Relaxed point defects in TaGe2 (P6222)

Each is one defect in a periodic cell, named by the atoms that it adds and removes. Nearby atoms may have rearranged, and its site needn't be the most stable one. Unless it was free, the lattice is the bulk crystal's, which may come from another functional.

One Ta vacancy (Ge48Ta23), relaxed in r2SCAN:
71
Lattice="4.9704 8.6089 0 4.9704 -8.6089 0 0 0 -13.488" pbc="T T T"
Ta 3.748 -6.459 -12.364
Ge 6.236 -5.015 -12.367
Ge 3.705 -3.594 -12.367
Ta 6.192 -2.15 -12.364
Ge 8.71 -0.708 -12.373
Ge 6.201 0.708 -12.373
Ta 3.731 2.161 -12.39
Ge 6.241 3.595 -12.354
Ge 3.699 5.014 -12.354
Ta 6.209 6.448 -12.39
Ge 3.62 -0.689 -12.28
Ge 1.35 0.689 -12.28
Ge 5.015 -7.238 -10.112
Ta 4.97 -4.304 -10.126
Ge 2.485 -2.855 -10.116
Ge 7.456 -2.897 -10.116
Ge 4.925 -1.371 -10.112
Ta 7.456 0 -10.116
Ge 4.925 1.371 -10.12
Ge 2.485 2.855 -10.116
Ge 7.456 2.897 -10.116
Ta 4.97 4.304 -10.106
Ge 5.015 7.238 -10.12
Ge 1.35 -0.689 -7.952
Ge 3.62 0.689 -7.952
Ge 3.699 -5.014 -7.878
Ge 6.241 -3.595 -7.878
Ge 6.201 -0.708 -7.859
Ge 8.71 0.708 -7.859
Ta 6.192 2.15 -7.868
Ge 3.705 3.594 -7.865
Ge 6.236 5.015 -7.865
Ta 3.748 6.459 -7.868
Ta 6.209 -6.448 -7.842
Ta 3.731 -2.161 -7.842
Ge 6.234 -5.01 -5.615
Ge 3.707 -3.599 -5.615
Ta 6.218 -2.154 -5.614
Ta 1.242 -2.15 -5.615
Ge 3.757 -0.681 -5.633
Ge 8.74 -0.701 -5.62
Ge 1.213 0.681 -5.633
Ge 6.171 0.701 -5.62
Ta 3.728 2.15 -5.615
Ta 8.693 2.154 -5.614
Ge 6.234 3.596 -5.622
Ge 3.707 5.013 -5.622
Ge 4.978 -7.202 -3.381
Ta 4.97 -4.304 -3.371
Ge 2.485 -2.895 -3.372
Ge 7.456 -2.897 -3.372
Ge 4.963 -1.407 -3.381
Ta 2.485 0 -3.372
Ta 7.456 0 -3.372
Ge 4.963 1.407 -3.363
Ge 2.485 2.895 -3.372
Ge 7.456 2.897 -3.372
Ta 4.97 4.304 -3.373
Ge 4.978 7.202 -3.363
Ge 3.707 -5.013 -1.122
Ge 6.234 -3.596 -1.122
Ta 8.693 -2.154 -1.13
Ta 3.728 -2.15 -1.129
Ge 1.213 -0.681 -1.111
Ge 6.171 -0.701 -1.124
Ge 3.757 0.681 -1.111
Ge 8.74 0.701 -1.124
Ta 1.242 2.15 -1.129
Ta 6.218 2.154 -1.13
Ge 3.707 3.599 -1.129
Ge 6.234 5.01 -1.129

One Ge vacancy (Ge47Ta24), relaxed in r2SCAN:
71
Lattice="4.9704 8.6089 0 4.9704 -8.6089 0 0 0 -13.488" pbc="T T T"
Ta 8.67 2.148 -12.457
Ge 3.688 -3.589 -12.371
Ta 6.215 -2.164 -12.356
Ge 3.713 -0.689 -12.377
Ge 6.167 0.7 -12.366
Ta 3.719 2.161 -12.36
Ge 3.695 4.992 -12.354
Ta 6.187 6.437 -12.37
Ge 6.175 -5.051 -12.349
Ge 8.731 -0.676 -12.336
Ge 6.267 3.584 -12.327
Ge 1.107 0.759 -12.205
Ta 4.97 -4.201 -10.116
Ge 2.458 -2.915 -10.117
Ge 7.483 -2.915 -10.115
Ge 4.97 -1.385 -10.116
Ta 2.535 -0.042 -10.114
Ta 7.406 -0.042 -10.118
Ge 4.97 1.462 -10.116
Ge 2.26 2.732 -10.129
Ge 7.681 2.732 -10.102
Ta 4.97 4.311 -10.116
Ge 4.97 7.313 -10.116
Ge 8.834 0.759 -8.027
Ge 3.765 -5.051 -7.883
Ge 6.253 -3.589 -7.861
Ta 3.726 -2.164 -7.876
Ge 1.21 -0.676 -7.896
Ge 6.228 -0.689 -7.854
Ge 3.773 0.7 -7.866
Ta 6.222 2.161 -7.872
Ge 3.674 3.584 -7.905
Ge 6.246 4.992 -7.877
Ta 3.754 6.437 -7.862
Ta 1.271 2.148 -7.775
Ge 8.722 -0.665 -5.674
Ta 3.733 -6.463 -5.615
Ge 6.235 -5.001 -5.6
Ge 3.699 -3.606 -5.624
Ta 6.221 -2.144 -5.616
Ge 3.755 -0.709 -5.623
Ge 1.22 0.684 -5.6
Ge 6.199 0.71 -5.626
Ta 3.714 2.155 -5.622
Ge 6.239 3.603 -5.626
Ge 3.714 4.999 -5.628
Ta 6.206 6.45 -5.627
Ge 4.97 -7.21 -3.372
Ta 4.97 -4.301 -3.372
Ge 2.474 -2.892 -3.372
Ge 7.467 -2.892 -3.372
Ge 4.97 -1.413 -3.372
Ta 2.488 -0.007 -3.363
Ta 7.453 -0.007 -3.381
Ge 4.97 1.408 -3.372
Ge 2.484 2.896 -3.366
Ge 7.457 2.896 -3.378
Ta 4.97 4.305 -3.372
Ge 4.97 7.207 -3.372
Ta 6.207 -6.463 -1.129
Ge 3.705 -5.001 -1.144
Ge 6.242 -3.606 -1.119
Ta 3.719 -2.144 -1.128
Ge 1.219 -0.665 -1.07
Ge 6.186 -0.709 -1.121
Ge 3.742 0.71 -1.118
Ge 8.721 0.684 -1.144
Ta 6.227 2.155 -1.122
Ge 3.702 3.603 -1.118
Ge 6.226 4.999 -1.116
Ta 3.735 6.45 -1.117
